Relaxed point defects in NbSbGe (P4/nmm)

Each is one defect in a periodic cell, named by the atoms that it adds and removes. Nearby atoms may have rearranged, and its site needn't be the most stable one. Unless it was free, the lattice is the bulk crystal's, which may come from another functional.

One interstitial H atom (Ge16HNb16Sb16), relaxed in r2SCAN with the lattice free:
49
Lattice="-7.4681 -7.4842 0.0066 -7.4681 7.4842 -0.0066 7.4681 0.0072 -8.2509" pbc="T T T"
Ge -0.927 -6.55 -8.238
Ge -2.788 -4.679 -8.235
Ge 0.944 -4.676 -8.235
Ge -4.657 -2.807 -8.239
Ge -0.921 -2.806 -8.239
Ge 2.811 -2.805 -8.239
Ge 0.944 -0.938 -8.237
Ge 4.678 -0.938 -8.237
Ge -0.919 0.934 -8.244
Ge 2.811 0.937 -8.239
Ge -2.791 2.809 -8.242
Ge 0.942 2.805 -8.242
Ge -0.925 4.678 -8.246
H -4.657 0.44 -6.687
Nb -2.789 -2.808 -6.215
Nb 0.944 -2.81 -6.211
Nb -6.506 0.919 -6.221
Nb -2.808 0.919 -6.221
Nb 0.943 0.931 -6.218
Nb 4.679 0.931 -6.218
Nb -2.79 4.674 -6.217
Nb 0.943 4.676 -6.221
Sb -4.657 -4.681 -5.055
Sb -0.923 -4.682 -5.053
Sb -8.392 -0.939 -5.056
Sb -0.922 -0.939 -5.056
Sb 2.811 -0.94 -5.056
Sb -0.923 2.802 -5.059
Sb -4.657 -0.998 -4.969
Sb -4.657 2.819 -5.037
Sb -6.537 -2.814 -3.173
Sb -2.778 -2.814 -3.173
Sb -10.254 0.928 -3.191
Sb -6.522 0.934 -3.169
Sb -2.792 0.934 -3.169
Sb 0.94 0.928 -3.191
Sb -6.53 4.669 -3.185
Sb -2.784 4.669 -3.185
Nb -8.39 -4.687 -2.01
Nb -4.657 -4.666 -2.041
Nb -12.125 -0.957 -2.027
Nb -8.39 -0.94 -2.019
Nb -4.657 -0.944 -2.003
Nb -0.924 -0.94 -2.019
Nb -8.393 2.797 -2.017
Nb -4.657 2.803 -2.015
Ge -12.125 0.95 -0.154
Ge -10.246 -0.955 0
Ge -6.537 6.529 -0.007
